Relaxed structures from a DFT study of Pt on Ru's site in Ru (P63/mmc)

They can include metastable forms and reference structures, such as a clean host or a free molecule. Learned potentials proposed many of the starting structures, and made any amorphous part.

A periodic cell (PtRu95), relaxed in PBEsol:
96
Lattice="10.764 0 0 -5.382 9.3219 0 0 0 12.7418" pbc="T T T"
Pt 0.004 1.555 1.056
Ru 2.708 1.552 1.057
Ru 5.386 1.555 1.057
Ru 8.063 1.552 1.057
Ru -1.346 3.898 1.057
Ru 1.353 3.898 1.057
Ru 4.041 3.886 1.057
Ru 6.73 3.886 1.057
Ru -2.688 6.216 1.057
Ru 0.004 6.216 1.057
Ru 2.695 6.216 1.056
Ru 5.386 6.215 1.057
Ru -4.024 8.536 1.057
Ru -1.342 8.546 1.057
Ru 1.349 8.546 1.057
Ru 4.031 8.536 1.056
Ru 1.358 0.773 3.206
Ru 4.042 0.779 3.183
Ru 6.729 0.779 3.182
Ru 9.413 0.773 3.207
Ru 0.004 3.119 3.207
Ru 2.697 3.11 3.184
Ru 5.386 3.11 3.182
Ru 8.075 3.11 3.184
Ru -1.344 5.44 3.182
Ru 1.351 5.44 3.183
Ru 4.042 5.438 3.182
Ru 6.73 5.438 3.182
Ru -2.688 7.768 3.183
Ru 0.004 7.77 3.18
Ru 2.695 7.768 3.182
Ru 5.386 7.767 3.184
Ru 0.004 1.555 5.312
Ru 2.696 1.552 5.305
Ru 5.386 1.554 5.303
Ru 8.075 1.552 5.305
Ru -1.34 3.888 5.304
Ru 1.347 3.888 5.304
Ru 4.039 3.885 5.305
Ru 6.732 3.885 5.304
Ru -2.687 6.216 5.303
Ru 0.004 6.216 5.303
Ru 2.694 6.216 5.303
Ru 5.386 6.217 5.305
Ru -4.03 8.546 5.304
Ru -1.342 8.546 5.303
Ru 1.349 8.546 5.303
Ru 4.037 8.547 5.304
Ru 1.35 0.777 7.427
Ru 4.039 0.779 7.428
Ru 6.732 0.779 7.427
Ru 9.421 0.777 7.428
Ru 0.004 3.11 7.428
Ru 2.695 3.109 7.428
Ru 5.386 3.109 7.428
Ru 8.076 3.109 7.428
Ru -1.342 5.438 7.427
Ru 1.349 5.438 7.428
Ru 4.04 5.439 7.427
Ru 6.731 5.439 7.428
Ru -2.689 7.77 7.428
Ru 0.004 7.769 7.427
Ru 2.696 7.77 7.428
Ru 5.386 7.769 7.427
Ru 0.004 1.555 9.543
Ru 2.696 1.552 9.551
Ru 5.386 1.554 9.552
Ru 8.075 1.552 9.551
Ru -1.34 3.888 9.551
Ru 1.347 3.888 9.551
Ru 4.039 3.885 9.551
Ru 6.732 3.885 9.551
Ru -2.687 6.216 9.552
Ru 0.004 6.216 9.553
Ru 2.694 6.216 9.552
Ru 5.386 6.217 9.551
Ru -4.03 8.546 9.551
Ru -1.342 8.546 9.552
Ru 1.349 8.546 9.553
Ru 4.037 8.547 9.551
Ru 1.358 0.773 11.648
Ru 9.413 0.773 11.649
Ru 0.004 3.119 11.649
Ru 4.042 0.779 11.673
Ru 6.729 0.779 11.673
Ru 2.697 3.11 11.672
Ru 5.386 3.11 11.673
Ru 8.074 3.11 11.672
Ru -1.344 5.44 11.673
Ru 1.351 5.44 11.673
Ru 4.042 5.438 11.673
Ru 6.73 5.438 11.674
Ru -2.687 7.768 11.673
Ru 0.004 7.769 11.675
Ru 2.695 7.768 11.673
Ru 5.386 7.767 11.671
